Relaxed crystal structures

CsMnF4 (P4/mbm), relaxed in r2SCAN+U+rVV10:
{"group": "P4/mbm", "cell": {"a": 5.555, "c": 6.24}, "sites": [["Mn", "2a", 0, 0, 0], ["Cs", "2c", 0, 0.5, 0.5], ["F", "4e", 0, 0, 0.2903], ["F", "4g", 0.1982, 0.6982, 0]]}

MnTaF8 (Cmmm), relaxed in r2SCAN+U+rVV10:
{"group": "Cmmm", "cell": {"a": 5.693, "b": 7.655, "c": 5.623}, "sites": [["Mn", "2a", 0, 0, 0], ["Ta", "2c", 0.5, 0, 0.5], ["F", "4i", 0, 0.23, 0], ["F", "4j", 0, 0.2556, 0.5], ["F", "8o", 0.2601, 0, 0.2588]]}

Rb2MnF5 (Cmc21), relaxed in r2SCAN+U:
{"group": "Cmc2_1", "cell": {"a": 8.607, "b": 11.815, "c": 6.009}, "sites": [["Rb", "8b", 0.2427, 0.144, 0], ["Mn", "4a", 0, 0.1195, 0.4966], ["F", "4a", 0, 0.0032, 0.2791], ["F", "4a", 0, 0.2299, 0.7176], ["F", "4a", 0, 0.2417, 0.2639], ["F", "8b", 0.2146, 0.1104, 0.5051]]}

AgMnF4 (P-1), relaxed in r2SCAN+U:
{"group": "P-1", "cell": {"a": 5.117, "b": 5.237, "c": 3.195, "alpha": 91.35, "beta": 91.46, "gamma": 89.01}, "sites": [["Mn", "1a", 0, 0, 0], ["Ag", "1h", 0.5, 0.5, 0.5], ["F", "2i", 0.1897, 0.156, 0.4531], ["F", "2i", 0.7657, 0.269, 1.0015]]}

MnSbF8 (C2), relaxed in r2SCAN+U+rVV10:
{"group": "I2", "cell": {"a": 7.028, "b": 5.466, "c": 6.62, "beta": 94.35}, "sites": [["Mn", "2a", 0, 0, 0], ["Sb", "2b", 0.5, 0.2434, 0], ["F", "4c", 0.3147, -0.0097, 0.9709], ["F", "4c", 0.976, 0.7359, 0.7931], ["F", "4c", 0.9603, 0.214, 0.8046], ["F", "4c", 0.3048, 0.4702, 0.9599]]}

MnSbF8 (C2), relaxed in r2SCAN+U:
{"group": "I2", "cell": {"a": 7.11, "b": 5.601, "c": 6.658, "beta": 93.88}, "sites": [["Mn", "2a", 0, 0, 0], ["Sb", "2b", 0.5, 0.2461, 0], ["F", "4c", 0.3166, 0.999, 0.9763], ["F", "4c", 0.9812, 0.7414, 0.7931], ["F", "4c", 0.967, 0.2092, 0.8058], ["F", "4c", 0.3068, 0.4676, 0.9663]]}

Mn(AsF6)F2 (C2), relaxed in r2SCAN+U:
{"group": "I2", "cell": {"a": 6.975, "b": 5.621, "c": 6.364, "beta": 94.48}, "sites": [["Mn", "2a", 0, 0, 0], ["As", "2b", 0.5, 0.2388, 0], ["F", "4c", 0.329, 1.0129, 0.9745], ["F", "4c", 0.9835, 0.7358, 0.7841], ["F", "4c", 0.9658, 0.2095, 0.7994], ["F", "4c", 0.3218, 0.4433, 0.9693]]}

MnSbF8 (Cmmm), relaxed in r2SCAN+U+rVV10:
{"group": "Cmmm", "cell": {"a": 5.669, "b": 7.658, "c": 5.628}, "sites": [["Mn", "2a", 0, 0, 0], ["Sb", "2c", 0.5, 0, 0.5], ["F", "4i", 0, 0.2295, 0], ["F", "4j", 0, 0.2581, 0.5], ["F", "8o", 0.2596, 0, 0.2605]]}
